Relaxed structures from a DFT study of P substituting for W at the (211) twin boundary in C11b WSi2

They can include metastable forms and reference structures, such as a clean host or a free molecule. Learned potentials proposed many of the starting structures, and made any amorphous part.

A periodic cell (PSi108W53), relaxed in r2SCAN with the first 27 atoms held:
162
Lattice="9.3358 3.9674 0 -2.8725 7.9348 0 0 0 25.8618" pbc="T T T"
W 0.801 2.884 0
Si 3.208 4.11 0
Si 0.976 5.38 0
Si 8.158 5.38 0
W 2.955 6.852 0
Si -1.82 8.077 0
Si 5.362 8.077 0
Si 3.13 9.347 0
W 5.109 10.819 0
Si 2.856 1.69 1.214
Si 5.011 5.657 1.214
Si 7.165 9.625 1.214
W 5.042 3.079 1.57
W 0.015 7.047 1.57
W 7.197 7.046 1.57
Si 0.013 4.447 1.991
Si 7.195 4.447 1.991
Si 2.168 8.414 1.991
Si 0.013 4.447 23.871
Si 7.195 4.447 23.871
Si 2.168 8.414 23.871
W 5.042 3.079 24.292
W 0.015 7.047 24.292
W 7.197 7.046 24.292
Si 2.856 1.69 24.648
Si 5.011 5.657 24.648
Si 7.165 9.625 24.648
Si 0.041 1.908 2.441
Si 2.196 5.875 2.438
Si 4.352 9.843 2.437
W 2.152 3.316 2.957
W 4.308 7.285 2.951
W 6.462 11.252 2.96
Si 4.295 4.712 3.418
Si -0.732 8.679 3.423
Si 6.449 8.68 3.421
Si 4.328 2.177 3.853
Si -0.701 6.146 3.86
Si 6.481 6.146 3.859
W -0.707 3.575 4.338
W 6.473 3.574 4.339
W 1.449 7.54 4.337
Si 1.445 4.988 4.831
Si 8.628 4.99 4.838
Si 3.603 8.958 4.826
Si 3.618 6.414 5.249
Si 1.458 2.449 5.263
Si 5.77 10.384 5.265
W 3.616 3.846 5.763
W -1.408 7.815 5.78
W 5.766 7.809 5.767
Si -1.422 5.241 6.23
Si 5.765 5.242 6.225
Si 0.741 9.212 6.218
Si 5.77 2.709 6.698
Si 0.747 6.668 6.687
Si 7.921 6.677 6.694
W 2.901 8.07 7.145
W 0.732 4.107 7.152
W 7.911 4.108 7.154
Si 2.905 5.492 7.632
Si 5.042 9.469 7.646
Si 0.73 1.543 7.658
Si 2.897 2.95 8.085
Si -2.133 6.925 8.096
Si 5.056 6.921 8.097
W 5.054 4.346 8.627
W 0.033 8.339 8.584
W 7.189 8.342 8.598
Si 2.173 9.726 9.001
Si 0.014 5.773 9.061
Si 7.215 5.778 9.064
Si 2.169 7.162 9.411
Si 0.074 3.241 9.514
Si 7.241 3.24 9.505
W 0.045 0.676 9.938
W 2.22 4.643 9.914
W 4.32 8.604 9.98
Si 2.155 2.078 10.493
Si 4.347 6.034 10.52
Si 6.499 10.019 10.505
Si -0.729 7.497 10.908
Si 4.29 3.575 11.022
Si 6.514 7.467 10.956
W -0.663 4.891 11.348
W 6.546 4.876 11.358
P 2.382 8.206 11.543
Si -0.626 2.305 11.711
Si 1.535 6.054 11.793
Si 3.892 10.33 11.79
Si 3.779 1.76 12.363
W 1.327 1.098 12.947
Si -1.644 6.54 12.924
Si 5.54 6.506 12.898
W 5.748 9.009 12.949
W 3.548 5.06 12.993
Si 8.359 3.822 13.099
Si 1.233 3.756 13.157
Si 3.438 7.651 13.489
Si 3.449 10.206 14.086
Si -0.741 2.276 14.154
Si 1.382 6.269 14.169
W -0.757 4.845 14.516
W 6.414 4.843 14.517
W 1.354 8.792 14.631
Si 4.194 3.435 14.827
Si 6.446 7.432 14.943
Si -0.774 7.452 14.962
Si 2.087 2.064 15.334
Si 4.258 5.981 15.425
Si 6.392 9.981 15.377
W -0.036 0.633 15.888
W 2.119 4.61 15.892
W 4.273 8.564 15.857
Si 7.152 3.201 16.344
Si -0.008 3.206 16.37
Si 2.127 7.155 16.405
Si -0.044 5.745 16.811
Si 7.142 5.739 16.803
Si 2.109 9.727 16.832
W 4.992 4.344 17.288
W -0.05 8.318 17.316
W 7.14 8.318 17.285
Si 2.841 2.939 17.762
Si -2.183 6.906 17.776
Si 4.999 6.906 17.774
Si 0.682 1.514 18.211
Si 2.841 5.473 18.221
Si 4.995 9.448 18.218
W 0.686 4.086 18.709
W 7.869 4.083 18.7
W 2.851 8.055 18.709
Si 5.723 2.689 19.177
Si 0.692 6.656 19.176
Si 7.875 6.655 19.172
Si -1.464 5.227 19.637
Si 5.716 5.225 19.628
Si 0.688 9.196 19.637
W 3.571 3.828 20.104
W -1.46 7.794 20.109
W 5.727 7.794 20.102
Si 1.424 2.432 20.6
Si 3.581 6.399 20.604
Si 5.733 10.367 20.6
Si 1.413 4.976 21.029
Si 8.594 4.976 21.025
Si 3.569 8.944 21.03
W -0.733 3.562 21.525
W 6.449 3.563 21.526
W 1.422 7.53 21.525
Si 4.303 2.168 22.006
Si -0.725 6.136 22.005
Si 6.457 6.136 22.004
Si 4.275 4.704 22.441
Si -0.753 8.672 22.442
Si 6.429 8.672 22.441
W 2.134 3.308 22.908
W 4.289 7.275 22.908
W 6.442 11.242 22.909
Si 0.028 1.901 23.417
Si 2.183 5.869 23.418
Si 4.337 9.837 23.418

A periodic cell (PSi108W53), relaxed in r2SCAN with the first 27 atoms held:
162
Lattice="9.3358 3.9674 0 -2.8725 7.9348 0 0 0 25.8618" pbc="T T T"
W 0.801 2.884 0
Si 3.208 4.11 0
Si 0.976 5.38 0
Si 8.158 5.38 0
W 2.955 6.852 0
Si -1.82 8.077 0
Si 5.362 8.077 0
Si 3.13 9.347 0
W 5.109 10.819 0
Si 2.856 1.69 1.214
Si 5.011 5.657 1.214
Si 7.165 9.625 1.214
W 5.042 3.079 1.57
W 0.015 7.047 1.57
W 7.197 7.046 1.57
Si 0.013 4.447 1.991
Si 7.195 4.447 1.991
Si 2.168 8.414 1.991
Si 0.013 4.447 23.871
Si 7.195 4.447 23.871
Si 2.168 8.414 23.871
W 5.042 3.079 24.292
W 0.015 7.047 24.292
W 7.197 7.046 24.292
Si 2.856 1.69 24.648
Si 5.011 5.657 24.648
Si 7.165 9.625 24.648
Si 0.039 1.904 2.441
Si 2.195 5.872 2.438
Si 4.348 9.841 2.443
W 2.149 3.314 2.951
W 4.304 7.282 2.953
W 6.457 11.248 2.954
Si 4.293 4.711 3.42
Si -0.736 8.677 3.419
Si 6.445 8.677 3.423
Si 4.324 2.175 3.856
Si -0.706 6.141 3.858
Si 6.477 6.142 3.862
W -0.711 3.568 4.337
W 6.474 3.571 4.342
W 1.446 7.536 4.331
Si 1.442 4.983 4.829
Si 8.621 4.984 4.84
Si 3.596 8.953 4.836
Si 1.455 2.44 5.256
Si 3.611 6.41 5.26
Si 5.764 10.377 5.267
W 3.607 3.839 5.754
W -1.422 7.802 5.755
W 5.76 7.805 5.766
Si -1.428 5.234 6.225
Si 5.752 5.237 6.243
Si 0.732 9.202 6.218
Si 5.763 2.702 6.694
Si 0.741 6.663 6.673
Si 7.916 6.668 6.696
W 0.731 4.095 7.145
W 2.884 8.067 7.149
W 7.918 4.102 7.175
Si 0.739 1.528 7.645
Si 2.886 5.498 7.648
Si 5.031 9.463 7.662
Si 2.91 2.96 8.065
Si -2.13 6.914 8.088
Si 5.041 6.917 8.091
W 0.02 8.326 8.549
W 5.042 4.366 8.588
W 7.201 8.331 8.582
Si 0.02 5.745 9.034
Si 7.184 5.764 9.069
Si 2.166 9.744 9.057
Si 0.054 3.218 9.516
Si 7.207 3.227 9.528
Si 2.191 7.191 9.498
W 2.185 4.621 9.936
W 0.046 0.663 9.984
W 4.331 8.594 9.96
Si 2.209 2.078 10.345
Si 4.29 6.016 10.484
Si 6.438 9.975 10.484
Si -0.641 7.397 10.875
Si 6.44 7.458 10.935
Si 4.246 3.465 11.09
W -0.684 4.843 11.346
W 1.442 8.809 11.305
W 6.453 4.856 11.364
Si -0.825 2.342 11.738
Si 1.494 6.243 11.705
Si 3.567 10.193 11.714
P 0.744 0.645 12.432
Si 2.603 1.931 12.917
W 3.496 5.092 12.933
Si -1.683 6.427 12.932
Si 5.459 6.525 12.94
Si 3.218 7.779 12.949
W 5.637 9.012 12.938
Si 8.071 3.657 13.019
Si 1.169 3.914 13.023
Si -0.709 2.253 14.135
Si 1.429 6.267 14.167
Si 3.5 10.178 14.164
W -0.737 4.837 14.524
W 6.421 4.85 14.514
W 1.388 8.804 14.543
Si 4.21 3.459 14.794
Si 6.451 7.443 14.936
Si -0.77 7.456 14.974
Si 2.078 2.034 15.431
Si 4.253 6.013 15.386
Si 6.398 10.001 15.373
W 2.132 4.609 15.894
W 4.298 8.583 15.898
W -0.016 0.646 15.96
Si -0.009 3.213 16.379
Si 7.169 3.217 16.359
Si 2.151 7.187 16.365
Si -0.031 5.759 16.806
Si 7.149 5.761 16.804
Si 2.119 9.733 16.799
W 4.997 4.359 17.272
W -0.015 8.321 17.311
W 7.157 8.329 17.296
Si 2.862 2.949 17.77
Si -2.162 6.905 17.783
Si 5.009 6.912 17.774
Si 0.702 1.525 18.228
Si 2.848 5.489 18.207
Si 5 9.457 18.205
W 0.703 4.095 18.72
W 7.879 4.096 18.709
W 2.855 8.062 18.711
Si 5.734 2.698 19.167
Si 0.709 6.661 19.178
Si 7.885 6.665 19.173
Si -1.453 5.232 19.641
Si 5.724 5.232 19.622
Si 0.704 9.201 19.64
W 3.581 3.835 20.103
W -1.446 7.801 20.112
W 5.734 7.801 20.103
Si 1.434 2.439 20.604
Si 3.588 6.406 20.598
Si 5.742 10.373 20.598
Si 1.423 4.983 21.032
Si 8.602 4.983 21.026
Si 3.575 8.95 21.025
W -0.726 3.567 21.529
W 6.455 3.568 21.525
W 1.429 7.535 21.529
Si 4.309 2.173 22.004
Si -0.718 6.139 22.006
Si 6.462 6.139 22.001
Si 4.281 4.709 22.439
Si -0.747 8.676 22.443
Si 6.433 8.675 22.44
W 2.14 3.312 22.911
W 4.293 7.279 22.909
W 6.447 11.246 22.91
Si 0.032 1.903 23.419
Si 2.188 5.871 23.42
Si 4.341 9.839 23.417

A periodic cell (PSi108W53), relaxed in r2SCAN with the first 27 atoms held:
162
Lattice="9.3358 3.9674 0 -2.8725 7.9348 0 0 0 25.8618" pbc="T T T"
W 0.801 2.884 0
Si 3.208 4.11 0
Si 0.976 5.38 0
Si 8.158 5.38 0
W 2.955 6.852 0
Si -1.82 8.077 0
Si 5.362 8.077 0
Si 3.13 9.347 0
W 5.109 10.819 0
Si 2.856 1.69 1.214
Si 5.011 5.657 1.214
Si 7.165 9.625 1.214
W 5.042 3.079 1.57
W 0.015 7.047 1.57
W 7.197 7.046 1.57
Si 0.013 4.447 1.991
Si 7.195 4.447 1.991
Si 2.168 8.414 1.991
Si 0.013 4.447 23.871
Si 7.195 4.447 23.871
Si 2.168 8.414 23.871
W 5.042 3.079 24.292
W 0.015 7.047 24.292
W 7.197 7.046 24.292
Si 2.856 1.69 24.648
Si 5.011 5.657 24.648
Si 7.165 9.625 24.648
Si 0.029 1.905 2.443
Si 2.189 5.87 2.429
Si 4.339 9.84 2.442
W 2.139 3.311 2.959
W 4.289 7.278 2.961
W 6.444 11.247 2.961
Si 4.28 4.708 3.415
Si -0.752 8.674 3.414
Si 6.431 8.675 3.421
Si 4.31 2.174 3.844
Si -0.723 6.141 3.853
Si 6.46 6.141 3.861
W 6.45 3.569 4.345
W 1.427 7.538 4.334
W -0.726 3.572 4.353
Si 1.423 4.987 4.815
Si 8.593 4.979 4.836
Si 3.579 8.952 4.833
Si 1.428 2.435 5.251
Si 3.588 6.41 5.264
Si 5.736 10.376 5.263
W 3.582 3.833 5.772
W -1.455 7.808 5.764
W 5.731 7.803 5.765
Si -1.465 5.238 6.226
Si 5.715 5.23 6.243
Si 0.717 9.173 6.194
Si 5.736 2.694 6.694
Si 0.695 6.661 6.678
Si 7.877 6.66 6.694
W 0.689 4.1 7.142
W 7.86 4.096 7.179
W 2.857 8.056 7.172
Si 2.832 5.514 7.596
Si 0.693 1.52 7.655
Si 5.012 9.463 7.66
Si 2.833 2.854 7.966
Si -2.139 6.91 8.097
Si 5.025 6.923 8.101
W 4.952 4.369 8.64
W 0.02 8.296 8.569
W 7.161 8.334 8.573
Si 0.013 5.72 9.049
Si 7.177 5.763 9.081
Si 2.173 9.71 9.094
Si -0.05 3.24 9.457
Si 7.23 3.231 9.527
Si 2.183 7.227 9.541
P 2.679 3.997 9.916
W 0.053 0.672 9.964
W 4.342 8.601 9.976
Si 2.189 1.868 10.54
Si 6.464 10.014 10.481
Si 4.348 6.09 10.569
Si 6.484 7.457 10.94
Si -0.587 7.379 10.989
Si 4.498 3.403 11.103
Si 1.715 5.678 11.272
W -0.729 4.826 11.352
W 6.491 4.862 11.372
W 1.504 8.84 11.411
Si -0.626 2.293 11.723
Si 3.736 10.208 11.767
W 1.393 1.089 12.944
Si -1.639 6.528 12.939
W 5.729 9.025 12.935
Si 3.34 2.574 12.979
Si 8.331 3.837 12.981
Si 1.111 3.867 13.017
W 3.565 5.09 13.026
Si 5.545 6.544 12.953
Si 3.258 7.746 12.999
Si -0.689 2.287 14.147
Si 1.497 6.244 14.122
Si 3.595 10.201 14.147
W -0.701 4.866 14.507
W 6.473 4.855 14.512
W 1.422 8.818 14.527
Si -0.707 7.451 14.943
Si 6.481 7.46 14.947
Si 4.321 3.481 14.96
Si 2.136 2.06 15.402
Si 4.285 6.027 15.38
Si 6.438 9.999 15.38
W 0.025 0.654 15.888
W 2.178 4.616 15.912
W 4.332 8.585 15.888
Si 0.04 3.226 16.367
Si 7.218 3.221 16.363
Si 2.184 7.182 16.366
Si 0.014 5.762 16.805
Si 7.188 5.757 16.803
Si 2.163 9.719 16.812
W 5.046 4.361 17.289
W 0.009 8.329 17.291
W 7.195 8.335 17.278
Si 2.89 2.952 17.783
Si -2.137 6.918 17.778
Si 5.044 6.917 17.779
Si 0.721 1.524 18.209
Si 2.878 5.491 18.211
Si 5.031 9.459 18.206
W 0.722 4.096 18.711
W 7.908 4.096 18.705
W 2.882 8.062 18.707
Si 5.758 2.698 19.172
Si 0.73 6.665 19.175
Si 7.912 6.666 19.172
Si -1.431 5.235 19.636
Si 5.752 5.234 19.638
Si 0.723 9.201 19.638
W 3.601 3.836 20.103
W -1.427 7.803 20.102
W 5.756 7.804 20.099
Si 1.449 2.44 20.6
Si 3.605 6.407 20.601
Si 5.759 10.375 20.599
Si 1.437 4.982 21.029
Si 8.618 4.983 21.028
Si 3.592 8.95 21.028
W -0.714 3.568 21.526
W 6.468 3.568 21.525
W 1.441 7.535 21.525
Si 4.319 2.173 22.005
Si -0.708 6.141 22.004
Si 6.474 6.141 22.004
Si 4.289 4.709 22.442
Si -0.738 8.676 22.441
Si 6.443 8.677 22.441
W 2.146 3.313 22.908
W 4.301 7.281 22.908
W 6.455 11.248 22.908
Si 0.037 1.904 23.42
Si 2.192 5.872 23.42
Si 4.346 9.839 23.42

A periodic cell (PSi108W53), relaxed in r2SCAN with the first 27 atoms held:
162
Lattice="9.3358 3.9674 0 -2.8725 7.9348 0 0 0 25.8618" pbc="T T T"
W 0.801 2.884 0
Si 3.208 4.11 0
Si 0.976 5.38 0
Si 8.158 5.38 0
W 2.955 6.852 0
Si -1.82 8.077 0
Si 5.362 8.077 0
Si 3.13 9.347 0
W 5.109 10.819 0
Si 2.856 1.69 1.214
Si 5.011 5.657 1.214
Si 7.165 9.625 1.214
W 5.042 3.079 1.57
W 0.015 7.047 1.57
W 7.197 7.046 1.57
Si 0.013 4.447 1.991
Si 7.195 4.447 1.991
Si 2.168 8.414 1.991
Si 0.013 4.447 23.871
Si 7.195 4.447 23.871
Si 2.168 8.414 23.871
W 5.042 3.079 24.292
W 0.015 7.047 24.292
W 7.197 7.046 24.292
Si 2.856 1.69 24.648
Si 5.011 5.657 24.648
Si 7.165 9.625 24.648
Si 0.043 1.909 2.441
Si 2.197 5.876 2.441
Si 4.354 9.844 2.437
W 4.309 7.286 2.949
W 2.154 3.318 2.954
W 6.465 11.255 2.955
Si 4.297 4.713 3.419
Si -0.728 8.683 3.425
Si 6.452 8.683 3.419
Si 4.328 2.18 3.859
Si -0.697 6.149 3.861
Si 6.484 6.147 3.856
W -0.701 3.577 4.337
W 6.478 3.576 4.334
W 1.449 7.543 4.331
Si 1.449 4.993 4.834
Si 8.633 4.994 4.835
Si 3.606 8.963 4.824
Si 1.463 2.453 5.265
Si 3.62 6.416 5.254
Si 5.776 10.388 5.259
W 3.616 3.848 5.761
W -1.401 7.82 5.78
W 5.776 7.815 5.756
Si -1.414 5.247 6.229
Si 5.768 5.243 6.218
Si 0.748 9.218 6.227
Si 5.772 2.707 6.706
Si 0.755 6.677 6.692
Si 7.927 6.679 6.691
W 7.922 4.113 7.143
W 2.901 8.073 7.123
W 0.74 4.113 7.157
Si 5.056 9.475 7.627
Si 0.737 1.548 7.664
Si 2.89 5.519 7.652
Si 2.903 2.966 8.087
Si -2.128 6.933 8.092
Si 5.063 6.911 8.072
W 5.055 4.363 8.588
W 7.213 8.345 8.586
W 0.04 8.351 8.605
Si 0.019 5.79 9.066
Si 7.21 5.767 9.058
Si 2.197 9.705 9.057
Si 0.077 3.246 9.514
Si 7.246 3.222 9.489
Si 2.229 7.247 9.477
W 0.036 0.68 9.949
W 4.394 8.597 9.891
W 2.191 4.685 9.954
Si 2.184 2.064 10.496
Si 4.316 6.064 10.494
Si 6.484 10.02 10.485
Si 4.287 3.546 10.909
Si -0.737 7.507 10.919
Si 6.502 7.462 10.921
W 6.492 4.817 11.339
W -0.675 4.885 11.357
Si -0.676 2.296 11.699
Si 3.686 10.143 11.731
Si 1.514 6.155 11.804
P 1.993 8.44 12.16
Si 3.36 2.384 12.729
Si -1.686 6.538 12.92
Si 5.569 6.467 12.868
W 5.722 8.985 12.93
W 1.25 1.1 12.964
Si 8.267 3.776 12.96
W 3.533 5.018 12.984
Si 1.126 3.792 13.066
Si 3.538 7.622 13.522
Si 3.495 10.221 14.084
Si -0.756 2.251 14.156
Si 1.361 6.233 14.181
W -0.777 4.843 14.518
W 6.399 4.829 14.523
W 1.299 8.804 14.575
Si 4.224 3.44 14.901
Si -0.808 7.443 14.949
Si 6.435 7.421 14.933
Si 2.062 2.05 15.383
Si 4.251 5.966 15.434
Si 6.378 9.973 15.373
W 4.253 8.55 15.847
W -0.044 0.631 15.909
W 2.12 4.601 15.903
Si -0.027 3.205 16.371
Si 7.153 3.195 16.354
Si 2.112 7.159 16.403
Si -0.055 5.739 16.812
Si 7.133 5.735 16.809
Si 2.107 9.711 16.827
W 4.991 4.335 17.294
W -0.047 8.309 17.305
W 7.127 8.314 17.282
Si 2.835 2.933 17.776
Si -2.192 6.9 17.779
Si 4.995 6.903 17.777
Si 0.673 1.51 18.214
Si 2.834 5.47 18.221
Si 4.991 9.443 18.229
W 0.678 4.083 18.708
W 7.861 4.078 18.703
W 2.847 8.052 18.706
Si 5.717 2.684 19.18
Si 0.687 6.652 19.179
Si 7.87 6.652 19.176
Si -1.468 5.223 19.639
Si 5.713 5.221 19.636
Si 0.685 9.19 19.64
W 3.566 3.824 20.104
W -1.462 7.792 20.105
W 5.722 7.79 20.103
Si 1.42 2.429 20.602
Si 3.577 6.395 20.606
Si 5.729 10.364 20.603
Si 1.41 4.973 21.03
Si 8.59 4.973 21.028
Si 3.565 8.941 21.033
W -0.736 3.56 21.524
W 6.446 3.561 21.527
W 1.42 7.528 21.523
Si 4.3 2.167 22.008
Si -0.727 6.134 22.007
Si 6.455 6.133 22.008
Si 4.272 4.702 22.443
Si -0.755 8.67 22.443
Si 6.427 8.67 22.443
W 2.132 3.307 22.907
W 4.287 7.274 22.908
W 6.441 11.241 22.907
Si 0.028 1.901 23.419
Si 2.182 5.868 23.421
Si 4.337 9.835 23.421

A slab (PSi108W53), relaxed in r2SCAN with the first 27 atoms held:
162
Lattice="9.3358 3.9674 0 -2.8725 7.9348 0 0 0 38.05" pbc="T T F"
Si 0.029 4.459 16.328
Si 7.211 4.459 16.328
Si 2.183 8.426 16.328
W 5.057 3.091 16.752
W 0.03 7.058 16.752
W 7.212 7.058 16.752
Si 2.868 1.698 17.099
Si 5.023 5.665 17.099
Si 7.177 9.633 17.099
W 0.805 2.892 18.322
Si 3.208 4.113 18.301
Si 0.98 5.388 18.327
Si 8.161 5.387 18.327
W 2.959 6.859 18.322
Si -1.819 8.081 18.301
Si 5.363 8.081 18.301
Si 3.134 9.355 18.327
W 5.113 10.826 18.322
Si 2.838 1.694 19.545
Si 4.993 5.662 19.545
Si 7.147 9.629 19.545
W 5.024 3.082 19.888
W -0.003 7.05 19.888
W 7.179 7.05 19.888
Si 0.002 4.45 20.311
Si 7.183 4.449 20.311
Si 2.156 8.417 20.311
Si 1.235 6.332 6.495
Si 8.416 6.332 6.495
Si 3.389 10.3 6.495
W -0.725 4.819 7.057
W 6.456 4.819 7.057
W 1.429 8.787 7.057
Si 4.274 3.494 7.413
Si -0.753 7.461 7.413
Si 6.428 7.462 7.413
Si 2.178 2.005 7.846
Si 4.332 5.972 7.846
Si 6.487 9.94 7.846
W 0.004 0.66 8.361
W 2.158 4.627 8.361
W 4.313 8.595 8.361
Si 0.028 3.202 8.73
Si 7.209 3.202 8.73
Si 2.182 7.17 8.73
Si 0.004 5.776 9.274
Si 7.186 5.776 9.274
Si 2.159 9.743 9.274
W 5.041 4.364 9.784
W 0.014 8.332 9.784
W 7.196 8.332 9.784
Si 2.884 2.96 10.198
Si -2.143 6.927 10.198
Si 5.039 6.927 10.198
Si 0.731 1.537 10.644
Si 2.885 5.504 10.645
Si 5.04 9.472 10.644
W 0.737 4.106 11.155
W 7.918 4.106 11.155
W 2.892 8.074 11.155
Si 5.769 2.704 11.621
Si 0.742 6.672 11.621
Si 7.923 6.672 11.621
Si -1.421 5.253 12.089
Si 5.761 5.253 12.089
Si 0.734 9.22 12.089
W 3.608 3.849 12.567
W -1.419 7.816 12.567
W 5.763 7.816 12.567
Si 1.462 2.45 13.047
Si 3.616 6.418 13.047
Si 5.771 10.385 13.047
Si 1.448 4.995 13.471
Si 8.629 4.995 13.47
Si 3.602 8.962 13.471
W -0.699 3.582 13.981
W 6.483 3.582 13.981
W 1.456 7.549 13.981
Si 4.332 2.186 14.457
Si -0.695 6.153 14.457
Si 6.487 6.153 14.457
Si 4.301 4.723 14.888
Si -0.726 8.69 14.888
Si 6.455 8.69 14.888
W 2.158 3.325 15.372
W 4.313 7.293 15.372
W 6.467 11.26 15.372
Si 0.05 1.916 15.87
Si 2.204 5.883 15.87
Si 4.358 9.851 15.87
Si 0.023 1.909 20.768
Si 2.178 5.877 20.767
Si 4.331 9.844 20.769
W 2.13 3.317 21.281
W 4.284 7.284 21.282
W 6.438 11.251 21.282
Si -0.756 8.68 21.749
Si 6.424 8.68 21.749
Si 4.27 4.711 21.752
Si 4.303 2.175 22.183
Si -0.725 6.143 22.182
Si 6.456 6.143 22.182
W -0.733 3.571 22.659
W 6.448 3.571 22.66
W 1.423 7.54 22.66
Si 1.417 4.989 23.16
Si 8.595 4.987 23.167
Si 3.569 8.954 23.166
Si 1.433 2.443 23.585
Si 3.585 6.41 23.588
Si 5.737 10.378 23.591
W 3.58 3.84 24.093
W -1.449 7.807 24.083
W 5.732 7.807 24.088
Si -1.455 5.238 24.554
Si 5.731 5.238 24.555
Si 0.701 9.204 24.566
Si 5.731 2.698 25.028
Si 0.704 6.673 25.022
Si 7.883 6.665 25.023
W 0.699 4.105 25.474
W 7.882 4.1 25.492
W 2.861 8.065 25.485
Si 0.714 1.533 25.954
Si 2.857 5.501 25.961
Si 5.01 9.468 25.961
Si 2.849 2.943 26.45
Si -2.162 6.921 26.423
Si 5.011 6.924 26.435
W 5.012 4.351 26.905
W -0.004 8.326 26.899
W 7.156 8.321 26.891
Si -0.022 5.766 27.38
Si 7.143 5.754 27.41
Si 2.134 9.708 27.393
Si -0.012 3.199 27.801
Si 7.153 3.205 27.878
Si 2.13 7.182 27.876
W -0.026 0.643 28.26
W 2.134 4.598 28.272
W 4.287 8.58 28.299
Si 4.29 6.027 28.796
Si 6.453 9.985 28.761
Si 2.072 2.064 28.898
Si 4.22 3.458 29.182
Si -0.773 7.438 29.311
Si 6.462 7.426 29.336
W -0.728 4.864 29.618
W 6.468 4.863 29.734
W 1.395 8.806 29.739
Si -0.737 2.289 30.073
Si 1.406 6.218 30.206
Si 3.718 10.195 30.302
Si 8.624 3.724 30.595
Si 1.417 3.8 30.707
Si 3.579 7.699 30.695
W 3.56 5.135 30.985
W 5.813 9.088 31.032
Si 4.695 2.991 31.47
P -0.437 8.42 31.501
Si -1.321 6.333 31.566
Si 5.537 6.638 31.639

A slab (PSi108W53), relaxed in r2SCAN with the first 27 atoms held:
162
Lattice="9.3358 3.9674 0 -2.8725 7.9348 0 0 0 38.05" pbc="T T F"
Si 0.029 4.459 16.328
Si 7.211 4.459 16.328
Si 2.183 8.426 16.328
W 5.057 3.091 16.752
W 0.03 7.058 16.752
W 7.212 7.058 16.752
Si 2.868 1.698 17.099
Si 5.023 5.665 17.099
Si 7.177 9.633 17.099
W 0.805 2.892 18.322
Si 3.208 4.113 18.301
Si 0.98 5.388 18.327
Si 8.161 5.387 18.327
W 2.959 6.859 18.322
Si -1.819 8.081 18.301
Si 5.363 8.081 18.301
Si 3.134 9.355 18.327
W 5.113 10.826 18.322
Si 2.838 1.694 19.545
Si 4.993 5.662 19.545
Si 7.147 9.629 19.545
W 5.024 3.082 19.888
W -0.003 7.05 19.888
W 7.179 7.05 19.888
Si 0.002 4.45 20.311
Si 7.183 4.449 20.311
Si 2.156 8.417 20.311
P 2.967 7.994 6.19
Si 1.366 6.249 6.548
Si 8.403 6.325 6.455
Si 3.297 10.218 6.551
W 6.444 4.802 7.029
W -0.715 4.854 7.031
Si 4.245 3.513 7.438
Si 6.457 7.449 7.397
Si -0.78 7.416 7.472
Si 4.357 5.97 7.813
Si 6.481 9.947 7.806
Si 2.149 2.062 7.953
W 4.308 8.559 8.333
W 0.041 0.677 8.36
W 2.153 4.67 8.39
Si 0.014 3.223 8.717
Si 7.23 3.206 8.737
Si 2.138 7.223 8.771
Si 2.141 9.739 9.204
Si -0.009 5.767 9.289
Si 7.182 5.758 9.25
W 5.031 4.348 9.767
W 0.032 8.34 9.76
W 7.173 8.332 9.764
Si 2.884 2.962 10.244
Si -2.155 6.927 10.196
Si 5.037 6.917 10.206
Si 0.719 1.545 10.646
Si 2.886 5.52 10.65
Si 5.028 9.476 10.669
W 7.909 4.109 11.149
W 0.729 4.11 11.157
W 2.905 8.076 11.175
Si 5.764 2.704 11.603
Si 0.75 6.677 11.632
Si 7.916 6.676 11.617
Si 5.76 5.248 12.095
Si -1.425 5.252 12.091
Si 0.746 9.221 12.091
W -1.413 7.82 12.549
W 3.608 3.853 12.568
W 5.772 7.815 12.566
Si 5.773 10.39 13.048
Si 1.461 2.452 13.052
Si 3.617 6.425 13.051
Si 1.447 4.995 13.477
Si 8.629 4.995 13.469
Si 3.604 8.962 13.474
W -0.697 3.581 13.98
W 6.482 3.581 13.979
W 1.452 7.548 13.987
Si 4.334 2.187 14.459
Si -0.693 6.155 14.457
Si 6.488 6.155 14.458
Si 4.302 4.723 14.893
Si -0.725 8.689 14.887
Si 6.456 8.689 14.89
W 2.16 3.326 15.372
W 4.314 7.294 15.373
W 6.468 11.261 15.368
Si 0.049 1.917 15.871
Si 2.204 5.885 15.873
Si 4.36 9.852 15.874
Si 0.023 1.909 20.77
Si 2.177 5.877 20.77
Si 4.331 9.844 20.771
W 2.13 3.317 21.281
W 4.284 7.284 21.281
W 6.438 11.251 21.281
Si 4.271 4.712 21.751
Si -0.756 8.68 21.751
Si 6.425 8.68 21.751
Si 4.302 2.175 22.185
Si -0.725 6.143 22.184
Si 6.457 6.143 22.185
W -0.732 3.571 22.657
W 6.449 3.571 22.657
W 1.422 7.539 22.657
Si 1.415 4.989 23.167
Si 8.597 4.989 23.167
Si 3.569 8.956 23.168
Si 1.431 2.443 23.589
Si 3.586 6.411 23.589
Si 5.74 10.378 23.589
W 3.58 3.841 24.088
W -1.447 7.809 24.088
W 5.735 7.809 24.088
Si -1.451 5.239 24.561
Si 5.73 5.239 24.561
Si 0.703 9.206 24.562
Si 5.731 2.699 25.028
Si 0.704 6.666 25.028
Si 7.885 6.666 25.028
W 0.701 4.1 25.479
W 7.883 4.1 25.479
W 2.856 8.067 25.479
Si 0.706 1.536 25.962
Si 2.86 5.503 25.962
Si 5.014 9.47 25.962
Si 2.862 2.952 26.434
Si -2.165 6.92 26.434
Si 5.016 6.92 26.434
W 5.015 4.355 26.9
W -0.012 8.322 26.9
W 7.169 8.323 26.9
Si -0.021 5.753 27.41
Si 7.16 5.753 27.41
Si 2.134 9.721 27.41
Si -0.021 3.211 27.858
Si 7.16 3.211 27.858
Si 2.133 7.178 27.858
W -0.02 0.647 28.268
W 2.134 4.614 28.268
W 4.289 8.582 28.268
Si 2.125 2.058 28.782
Si 4.279 6.025 28.782
Si 6.434 9.993 28.782
Si 4.304 3.452 29.322
Si -0.723 7.42 29.322
Si 6.458 7.42 29.322
W -0.747 4.878 29.694
W 6.434 4.878 29.694
W 1.407 8.845 29.694
Si -0.729 2.255 30.209
Si 1.426 6.222 30.21
Si 3.58 10.19 30.21
Si 1.368 3.743 30.64
Si 8.549 3.743 30.64
Si 3.522 7.711 30.64
W 1.395 1.101 30.996
W 3.549 5.068 30.996
W 5.704 9.036 30.996
Si 3.356 2.614 31.559
Si -1.671 6.581 31.559
Si 5.511 6.581 31.559
